Relaxed structures from a DFT study of In on Zn's site at the threading mixed (a+c) dislocation in ZnO (P63mc)

They can include metastable forms and reference structures, such as a clean host or a free molecule. Learned potentials proposed many of the starting structures, and made any amorphous part.

The host alone in the dipole's cell (336 O and 336 Zn atoms), relaxed in r2SCAN:
672
Lattice="19.4025 -19.5811 2.2742 19.1206 19.5811 -3.3933 0 0 10.4225" pbc="T T T"
O 21.895 9.298 -1.959
O 17.094 12.111 -2.014
O 23.551 12.126 -1.988
O 15.593 15 -1.964
O 20.342 12.106 -1.929
Zn 28.363 7.478 -1.761
O 18.887 14.919 -1.826
O 22.129 14.928 -1.819
Zn 13.814 10.291 -1.663
Zn 26.731 10.245 -1.609
O 17.65 17.724 -1.613
O 20.867 17.715 -1.608
Zn 15.41 7.355 -1.515
Zn 15.456 13.08 -1.468
Zn 26.887 4.737 -1.357
Zn 25.156 7.482 -1.42
Zn 17.019 10.215 -1.428
Zn 23.514 10.259 -1.386
Zn 25.182 13.056 -1.402
Zn 18.692 7.418 -1.31
Zn 21.951 7.454 -1.278
Zn 20.277 10.229 -1.329
Zn 18.71 13.019 -1.303
Zn 21.957 13.04 -1.283
Zn 17.244 15.825 -1.187
Zn 20.516 4.663 -1.103
Zn 23.739 4.677 -1.141
Zn 20.511 15.824 -1.129
Zn 35.744 0.899 -0.978
Zn 32.541 1.283 -0.954
Zn 28.883 2.092 -1.024
Zn 25.754 1.91 -0.904
Zn 19.268 18.618 -0.895
Zn 19.358 1.9 -0.821
Zn 22.559 1.897 -0.83
Zn 30.66 -0.535 -0.741
O 32.907 4.763 -0.661
Zn 21.329 -0.894 -0.486
Zn 24.529 -0.892 -0.514
Zn 27.701 -0.84 -0.527
O 8.454 1.94 -0.517
O 11.654 1.885 -0.533
Zn 34.595 3.751 -0.431
O 7.221 4.706 -0.289
Zn 26.582 -3.668 -0.168
Zn 13.01 0.556 -0.218
O 31.694 -4.4 -0.135
O 10.553 4.625 -0.127
O 9.03 7.48 -0.085
Zn 29.87 -3.543 0.026
Zn 3.65 0.914 0.027
Zn 6.849 0.929 0.01
Zn 10.029 0.875 -0.002
O 29.877 4.763 0.032
O 10.695 10.323 0.055
Zn 28.383 -6.428 0.153
Zn 17.03 -3.749 0.152
Zn 5.587 3.732 0.243
O 12.306 7.389 0.168
O 28.267 7.526 0.205
Zn 8.835 3.713 0.305
O 13.867 10.311 0.333
Zn 31.578 3.974 0.434
O 13.957 4.406 0.353
Zn 7.365 6.541 0.434
O 26.662 10.292 0.36
Zn 31.616 -6.321 0.464
Zn 12.126 3.571 0.514
O 15.47 7.364 0.485
O 25.118 7.485 0.548
O 15.503 13.117 0.522
O 12.341 -4.739 0.641
O 26.853 4.708 0.609
Zn 10.596 6.469 0.602
Zn 29.94 6.623 0.627
O 17.053 10.234 0.561
O 23.481 10.284 0.588
O 25.122 13.112 0.571
Zn 15.579 -6.586 0.69
O 33.829 -1.727 0.672
O 18.718 7.406 0.676
O 21.948 7.445 0.699
O 20.278 10.244 0.651
O 18.718 13.056 0.68
O 21.93 13.082 0.694
O 10.74 -7.501 0.806
O 17.249 4.55 0.777
O 23.745 4.643 0.834
Zn 12.231 9.283 0.793
Zn 28.333 9.377 0.821
O 17.263 15.884 0.803
Zn 33.325 -3.642 0.869
O 28.962 1.97 0.948
O 20.533 4.62 0.883
Zn 13.824 6.327 0.936
O 20.49 15.881 0.854
Zn 14.044 -3.942 1.048
O 35.758 0.996 1.008
O 32.571 1.352 1.018
Zn 13.796 12.203 0.959
O 25.793 1.85 1.08
Zn 26.774 6.597 1.091
Zn 15.397 9.268 1.071
Zn 25.121 9.352 1.134
O 19.235 18.685 1.084
O 7.589 -7.474 1.19
Zn 12.42 -6.602 1.225
O 9.294 -4.695 1.214
O 30.617 -0.563 1.211
O 16.169 1.718 1.185
O 19.378 1.828 1.166
O 22.588 1.843 1.154
Zn 28.492 3.844 1.17
Zn 17.063 12.106 1.205
Zn 15.559 14.954 1.244
Zn 17.074 6.472 1.254
Zn 23.579 6.536 1.327
Zn 18.653 9.298 1.25
Zn 21.906 9.325 1.275
Zn 20.332 12.104 1.301
Zn 23.562 12.131 1.25
Zn 10.817 -9.353 1.408
O 27.719 -0.925 1.444
Zn 35.491 -0.928 1.405
Zn 15.582 3.624 1.358
Zn 20.345 6.522 1.376
Zn 18.869 14.888 1.397
Zn 22.116 14.907 1.414
O 6.196 -4.639 1.472
O 11.33 -1.955 1.517
O 21.348 -0.965 1.498
O 24.556 -0.958 1.467
Zn 25.369 3.737 1.481
O 34.526 3.876 1.525
O 14.926 -1.376 1.558
O 18.125 -1.025 1.562
Zn 32.5 -0.636 1.58
Zn 18.899 3.723 1.556
Zn 22.161 3.732 1.582
Zn 17.636 17.663 1.613
Zn 20.846 17.677 1.621
Zn 9.249 -6.581 1.707
O 4.959 -1.836 1.75
O 8.164 -1.828 1.657
O 12.968 0.584 1.737
Zn 10.944 -3.843 1.766
O 23.358 -3.753 1.785
O 26.626 -3.747 1.823
Zn 27.455 1.003 1.788
Zn 30.694 1.499 1.79
Zn 34.229 1.959 1.814
O 20.137 -3.762 1.866
Zn 17.825 0.902 1.928
Zn 20.999 0.943 1.899
Zn 24.215 0.95 1.862
O 20.135 -14.893 2.041
O 23.356 -14.883 1.959
O 21.906 -6.547 2.037
O 25.15 -6.535 2.008
O 29.96 -3.647 2.031
O 10.047 0.95 1.97
O 3.671 0.958 2.009
O 6.876 0.98 1.989
O 21.9 -12.116 2.118
O 25.148 -12.095 2.084
O 23.57 -9.325 2.103
O 26.835 -9.297 2.143
O 28.423 -6.472 2.141
O 16.967 -3.886 2.113
Zn 7.82 -3.718 2.09
Zn 14.853 0.631 2.107
O 20.341 -9.344 2.216
O 18.693 -6.595 2.233
Zn 4.624 -3.724 2.229
Zn 22.969 -1.852 2.212
Zn 26.17 -1.841 2.207
Zn 29.4 -1.72 2.173
O 5.61 3.779 2.228
Zn 19.845 -18.697 2.344
O 16.978 -14.835 2.255
O 18.691 -12.097 2.297
Zn 19.77 -1.861 2.276
Zn 13.051 -1.46 2.34
Zn 9.825 -0.976 2.345
O 31.382 3.672 2.282
O 8.877 3.779 2.295
Zn 16.587 -1.975 2.376
Zn 6.583 -0.923 2.428
O 7.387 6.58 2.417
Zn 21.767 -15.881 2.547
O 17.114 -9.336 2.494
O 31.678 -6.323 2.468
Zn 21.772 -4.646 2.53
Zn 24.992 -4.627 2.498
Zn 3.358 -0.939 2.475
O 12.209 3.674 2.518
O 15.483 -12.083 2.637
Zn 28.285 -4.544 2.616
Zn 33.055 4.64 2.597
O 10.638 6.505 2.59
O 29.855 6.524 2.595
Zn 18.582 -15.906 2.674
Zn 23.537 -13.057 2.681
Zn 25.204 -10.233 2.735
Zn 23.541 -7.442 2.679
Zn 26.782 -7.402 2.716
O 15.488 -6.551 2.655
Zn 18.634 -4.696 2.712
Zn 11.731 1.739 2.686
Zn 2.072 1.852 2.734
Zn 5.28 1.882 2.703
Zn 8.49 1.873 2.714
Zn 20.325 -13.079 2.782
Zn 21.984 -10.267 2.778
Zn 28.44 -10.224 2.836
Zn 20.352 -7.473 2.8
O 12.274 9.285 2.79
O 28.26 9.313 2.788
O 13.918 -9.313 2.914
Zn 30.03 -7.351 2.914
O 13.846 -3.672 2.9
O 33.402 -3.57 2.877
Zn 7.237 4.676 2.936
O 13.879 6.325 2.94
Zn 17.152 -13.045 3.038
Zn 18.782 -10.259 2.972
Zn 31.587 -4.4 3.046
O 13.852 12.197 2.961
O 12.311 -12.056 3.118
Zn 17.166 -7.473 3.096
O 28.359 3.698 3.139
Zn 10.534 4.581 3.084
O 26.698 6.517 3.06
Zn 9.006 7.474 3.134
O 15.438 9.249 3.067
O 25.079 9.313 3.104
O 12.331 -6.512 3.193
Zn 15.505 -4.663 3.201
O 17.109 6.431 3.245
O 18.671 9.279 3.235
O 17.094 12.111 3.197
O 23.551 12.126 3.223
O 15.593 15 3.248
Zn 15.593 -10.251 3.323
Zn 30.051 4.694 3.28
O 23.538 6.479 3.302
O 21.895 9.298 3.252
Zn 10.653 10.331 3.27
O 20.342 12.106 3.282
O 10.731 -9.287 3.375
O 35.46 -0.86 3.382
O 15.646 3.545 3.365
O 20.339 6.477 3.357
Zn 12.241 7.378 3.376
O 18.887 14.919 3.385
O 22.129 14.928 3.393
Zn 13.991 -12.999 3.484
O 32.426 -0.596 3.543
O 25.291 3.648 3.456
O 18.906 3.655 3.546
Zn 13.842 4.403 3.533
Zn 28.363 7.478 3.45
Zn 13.814 10.291 3.548
Zn 14.004 -7.471 3.561
O 22.125 3.66 3.564
Zn 26.731 10.245 3.603
O 17.65 17.724 3.599
O 20.867 17.715 3.603
O 9.162 -6.506 3.675
O 10.804 -3.706 3.73
Zn 15.41 7.355 3.697
Zn 15.456 13.08 3.743
Zn 12.407 -10.22 3.776
O 24.145 0.862 3.844
O 27.363 0.9 3.777
O 30.611 1.342 3.761
O 34.224 2.085 3.789
Zn 25.156 7.482 3.791
Zn 17.019 10.215 3.784
Zn 23.514 10.259 3.825
Zn 25.182 13.056 3.809
Zn 12.509 -4.679 3.89
Zn 33.818 -1.859 3.882
O 17.784 0.829 3.906
O 20.952 0.864 3.879
Zn 26.887 4.737 3.854
Zn 18.692 7.418 3.901
Zn 21.951 7.454 3.933
Zn 20.277 10.229 3.882
Zn 18.71 13.019 3.908
Zn 21.957 13.04 3.928
Zn 17.211 4.603 3.986
Zn 17.244 15.825 4.024
Zn 10.838 -7.454 4.052
O 7.732 -3.637 4.062
O 14.774 0.577 4.067
Zn 20.516 4.663 4.109
Zn 23.739 4.677 4.07
Zn 20.511 15.824 4.082
O 4.57 -3.66 4.207
O 22.921 -1.923 4.191
O 26.129 -1.919 4.187
O 29.316 -1.875 4.163
Zn 35.744 0.899 4.234
Zn 28.883 2.092 4.187
O 19.858 -18.641 4.326
O 19.719 -1.936 4.254
O 12.964 -1.324 4.303
O 9.735 -0.884 4.332
Zn 32.541 1.283 4.257
Zn 25.754 1.91 4.307
Zn 19.268 18.618 4.316
Zn 7.631 -7.459 4.436
O 16.589 -2.103 4.354
O 6.513 -0.848 4.409
Zn 16.153 1.852 4.395
Zn 19.358 1.9 4.391
Zn 22.559 1.897 4.381
O 21.775 -15.834 4.528
Zn 9.328 -4.721 4.461
O 21.712 -4.691 4.505
O 24.964 -4.668 4.482
O 3.308 -0.875 4.456
Zn 30.66 -0.535 4.47
O 18.569 -15.838 4.65
O 28.294 -4.594 4.615
O 32.907 4.763 4.551
O 23.538 -13.021 4.659
O 25.207 -10.215 4.716
O 23.517 -7.451 4.657
O 26.795 -7.41 4.703
O 18.537 -4.757 4.679
Zn 6.193 -4.658 4.712
Zn 21.329 -0.894 4.725
Zn 24.529 -0.892 4.697
Zn 27.701 -0.84 4.684
O 2.025 1.909 4.712
O 5.237 1.938 4.683
O 8.454 1.94 4.694
O 11.654 1.885 4.678
O 20.304 -13.04 4.757
O 21.958 -10.249 4.752
O 28.471 -10.209 4.825
O 20.292 -7.486 4.77
Zn 11.251 -2.076 4.758
Zn 14.894 -1.3 4.79
Zn 18.11 -0.915 4.784
Zn 34.595 3.751 4.78
O 18.729 -10.25 4.941
O 30.085 -7.355 4.916
Zn 8.127 -1.878 4.887
O 7.221 4.706 4.923
O 17.1 -13.003 5.003
Zn 23.338 -3.687 5.012
Zn 26.582 -3.668 5.043
Zn 4.932 -1.872 4.98
Zn 13.01 0.556 4.994
Zn 18.281 -17.74 5.094
O 17.074 -7.511 5.063
O 31.694 -4.4 5.076
Zn 20.14 -3.682 5.098
O 10.553 4.625 5.084
O 9.03 7.48 5.127
Zn 23.395 -14.915 5.192
Zn 25.135 -6.484 5.239
O 15.348 -4.776 5.156
Zn 29.87 -3.543 5.237
Zn 3.65 0.914 5.239
Zn 6.849 0.929 5.221
Zn 10.029 0.875 5.209
O 29.877 4.763 5.244
Zn 20.2 -14.933 5.28
Zn 25.156 -12.097 5.314
O 15.51 -10.273 5.289
Zn 23.581 -9.298 5.338
Zn 21.915 -6.494 5.273
O 10.695 10.323 5.267
O 13.892 -13.05 5.448
Zn 21.938 -12.12 5.356
Zn 26.818 -9.275 5.369
Zn 28.383 -6.428 5.364
Zn 17.03 -3.749 5.363
O 12.306 7.389 5.379
O 28.267 7.527 5.416
Zn 17.076 -14.895 5.501
Zn 18.762 -12.114 5.541
Zn 20.381 -9.32 5.458
O 13.896 -7.522 5.525
Zn 18.734 -6.54 5.477
Zn 5.587 3.732 5.455
Zn 8.835 3.713 5.516
O 13.867 10.311 5.544
Zn 31.578 3.975 5.646
O 13.957 4.406 5.564
Zn 7.365 6.541 5.645
O 26.662 10.292 5.571
O 12.318 -10.273 5.742
Zn 17.184 -9.348 5.738
Zn 31.616 -6.321 5.675
Zn 12.126 3.571 5.726
O 15.47 7.364 5.696
O 15.503 13.117 5.733
O 26.853 4.708 5.821
Zn 10.596 6.469 5.813
Zn 29.94 6.623 5.838
O 25.118 7.485 5.759
O 17.053 10.234 5.772
O 23.481 10.284 5.799
O 25.122 13.112 5.783
Zn 15.576 -12.135 5.882
Zn 15.579 -6.587 5.901
O 12.341 -4.739 5.852
O 33.829 -1.727 5.883
O 18.718 7.406 5.887
O 21.948 7.445 5.91
O 20.278 10.244 5.862
O 18.718 13.056 5.892
O 21.93 13.082 5.906
O 10.74 -7.501 6.017
O 17.249 4.55 5.989
O 23.745 4.643 6.045
Zn 12.231 9.283 6.005
Zn 28.333 9.377 6.033
O 17.263 15.884 6.014
Zn 33.325 -3.642 6.08
O 20.533 4.62 6.094
Zn 13.824 6.327 6.148
O 20.49 15.881 6.066
Zn 14.005 -9.363 6.159
O 35.758 0.996 6.219
O 32.571 1.351 6.23
O 28.962 1.97 6.16
Zn 13.796 12.203 6.17
Zn 14.044 -3.943 6.259
O 25.793 1.85 6.291
Zn 26.774 6.597 6.302
Zn 15.397 9.268 6.282
Zn 25.121 9.352 6.345
O 19.235 18.685 6.296
Zn 12.417 -12.118 6.363
O 7.589 -7.474 6.402
Zn 12.42 -6.602 6.436
O 9.294 -4.695 6.425
O 30.617 -0.563 6.422
O 16.169 1.718 6.396
O 19.379 1.828 6.377
O 22.588 1.843 6.365
Zn 28.492 3.844 6.381
Zn 17.063 12.106 6.416
Zn 17.074 6.472 6.466
Zn 23.579 6.536 6.538
Zn 18.653 9.298 6.462
Zn 21.906 9.325 6.486
Zn 20.332 12.104 6.512
Zn 23.562 12.131 6.462
Zn 15.559 14.954 6.455
Zn 10.817 -9.353 6.619
Zn 35.491 -0.928 6.616
Zn 15.582 3.624 6.569
Zn 20.345 6.522 6.587
Zn 18.869 14.888 6.608
Zn 22.116 14.907 6.625
O 6.196 -4.639 6.683
O 11.331 -1.955 6.728
O 21.348 -0.965 6.709
O 24.556 -0.958 6.678
O 27.719 -0.925 6.656
Zn 25.369 3.737 6.693
O 34.526 3.876 6.736
O 14.927 -1.376 6.769
O 18.126 -1.025 6.773
Zn 32.5 -0.636 6.791
Zn 18.899 3.723 6.767
Zn 22.161 3.732 6.793
Zn 17.636 17.663 6.824
Zn 20.846 17.676 6.832
Zn 9.249 -6.581 6.918
O 8.164 -1.828 6.868
O 12.968 0.584 6.949
Zn 10.944 -3.844 6.977
O 23.358 -3.753 6.996
O 26.626 -3.747 7.035
O 4.959 -1.836 6.961
Zn 27.455 1.003 6.999
Zn 30.694 1.499 7.002
Zn 34.229 1.959 7.026
O 18.228 -17.672 7.071
O 20.137 -3.762 7.077
Zn 17.825 0.902 7.14
Zn 20.999 0.943 7.11
Zn 24.215 0.95 7.073
O 23.356 -14.883 7.171
O 21.906 -6.547 7.249
O 25.15 -6.535 7.22
O 29.96 -3.647 7.242
O 10.047 0.95 7.181
O 3.671 0.958 7.22
O 6.876 0.98 7.201
O 20.135 -14.893 7.252
O 21.9 -12.116 7.329
O 25.148 -12.095 7.296
O 23.57 -9.325 7.315
O 16.967 -3.886 7.324
Zn 7.82 -3.718 7.301
Zn 14.852 0.631 7.318
O 20.341 -9.344 7.428
O 26.835 -9.297 7.354
O 18.693 -6.595 7.444
O 28.423 -6.472 7.352
Zn 4.624 -3.724 7.441
Zn 22.969 -1.852 7.423
Zn 26.17 -1.841 7.419
Zn 29.4 -1.72 7.384
O 5.61 3.779 7.44
O 16.978 -14.835 7.466
O 18.691 -12.097 7.508
Zn 19.77 -1.861 7.487
O 31.383 3.672 7.493
O 8.877 3.779 7.507
Zn 19.845 -18.697 7.555
Zn 16.587 -1.975 7.587
Zn 13.052 -1.462 7.551
Zn 9.826 -0.976 7.556
Zn 6.583 -0.923 7.639
O 7.387 6.58 7.629
O 17.114 -9.336 7.705
O 31.678 -6.323 7.679
Zn 21.772 -4.646 7.741
Zn 24.992 -4.627 7.709
Zn 3.358 -0.939 7.687
O 12.209 3.674 7.73
Zn 21.767 -15.881 7.759
O 15.483 -12.083 7.848
Zn 28.285 -4.544 7.827
Zn 33.055 4.64 7.809
O 10.638 6.505 7.802
O 29.855 6.524 7.806
Zn 18.582 -15.905 7.885
Zn 23.537 -13.057 7.892
Zn 25.204 -10.232 7.946
Zn 23.541 -7.442 7.891
Zn 26.782 -7.402 7.927
O 15.488 -6.551 7.866
Zn 18.633 -4.696 7.923
Zn 11.731 1.739 7.897
Zn 2.072 1.852 7.946
Zn 5.28 1.882 7.915
Zn 8.49 1.872 7.925
Zn 20.325 -13.079 7.993
Zn 21.983 -10.267 7.99
Zn 28.44 -10.224 8.047
Zn 20.352 -7.473 8.012
O 12.274 9.285 8.001
O 28.26 9.314 8
O 13.918 -9.313 8.125
Zn 30.03 -7.351 8.126
O 13.846 -3.672 8.11
O 33.402 -3.57 8.089
Zn 7.237 4.676 8.147
Zn 17.152 -13.045 8.249
Zn 18.782 -10.259 8.184
O 13.879 6.325 8.152
O 13.852 12.197 8.172
O 12.311 -12.056 8.329
Zn 17.165 -7.473 8.307
Zn 31.587 -4.4 8.257
Zn 10.534 4.582 8.295
O 26.698 6.517 8.272
Zn 9.006 7.474 8.345
O 15.438 9.249 8.278
O 25.079 9.313 8.315
O 12.331 -6.512 8.405
Zn 15.505 -4.662 8.413
O 28.359 3.698 8.351
O 18.671 9.279 8.446
Zn 15.593 -10.251 8.534
Zn 30.051 4.694 8.491
O 17.109 6.432 8.456
O 23.538 6.479 8.513
Zn 10.653 10.331 8.481
O 10.731 -9.286 8.586
O 35.46 -0.86 8.594
O 15.646 3.545 8.576
O 20.339 6.477 8.568
Zn 12.241 7.378 8.587
Zn 13.991 -12.999 8.695
O 25.291 3.648 8.667
Zn 13.842 4.403 8.744
Zn 14.004 -7.471 8.772
O 32.425 -0.596 8.755
O 18.906 3.655 8.758
O 22.125 3.66 8.775
O 9.162 -6.505 8.887
O 10.804 -3.706 8.941
Zn 12.408 -10.22 8.988
O 27.362 0.9 8.988
O 30.611 1.342 8.972
O 34.224 2.085 9.001
Zn 12.509 -4.679 9.101
Zn 33.818 -1.859 9.093
O 17.783 0.829 9.117
O 20.952 0.864 9.091
O 24.145 0.862 9.055
Zn 17.211 4.603 9.197
Zn 10.838 -7.454 9.264
O 7.732 -3.637 9.273
O 14.774 0.577 9.279
O 4.57 -3.66 9.418
O 22.921 -1.923 9.402
O 26.129 -1.919 9.398
O 29.316 -1.875 9.374
O 19.858 -18.641 9.538
O 19.719 -1.936 9.466
O 12.964 -1.325 9.515
O 9.735 -0.884 9.543
Zn 7.631 -7.459 9.647
O 16.589 -2.103 9.565
O 6.513 -0.848 9.62
Zn 16.153 1.852 9.606
O 21.775 -15.834 9.739
Zn 9.328 -4.721 9.672
O 21.712 -4.691 9.716
O 24.964 -4.668 9.693
O 3.308 -0.875 9.667
O 28.294 -4.594 9.827
O 18.569 -15.838 9.861
O 23.538 -13.021 9.87
O 25.207 -10.215 9.927
O 23.517 -7.451 9.868
O 26.795 -7.41 9.915
O 18.537 -4.757 9.891
Zn 6.193 -4.658 9.923
O 2.025 1.909 9.924
O 5.237 1.938 9.894
O 20.304 -13.04 9.968
O 21.958 -10.249 9.964
O 28.471 -10.209 10.036
O 20.292 -7.486 9.981
Zn 11.251 -2.076 9.969
Zn 14.894 -1.3 10.002
Zn 18.11 -0.915 9.995
O 30.085 -7.355 10.127
Zn 8.127 -1.878 10.098
O 17.1 -13.003 10.215
O 18.729 -10.25 10.152
Zn 23.338 -3.687 10.223
Zn 4.932 -1.872 10.191
Zn 18.28 -17.74 10.306
O 17.073 -7.511 10.275
Zn 20.14 -3.682 10.309
Zn 23.395 -14.915 10.404
O 15.348 -4.775 10.367
Zn 20.2 -14.932 10.491
Zn 25.156 -12.097 10.526
O 15.51 -10.273 10.501
Zn 23.581 -9.298 10.549
Zn 21.915 -6.494 10.484
Zn 25.135 -6.484 10.45
Zn 21.938 -12.12 10.567
Zn 26.818 -9.275 10.58
Zn 17.076 -14.895 10.713
O 13.892 -13.05 10.659
Zn 20.381 -9.32 10.669
O 13.896 -7.522 10.737
Zn 18.734 -6.54 10.688
Zn 18.762 -12.113 10.752
Zn 17.184 -9.347 10.949
O 12.318 -10.272 10.953
Zn 15.576 -12.135 11.093
Zn 14.005 -9.362 11.37
Zn 12.417 -12.118 11.575
O 18.228 -17.672 12.282
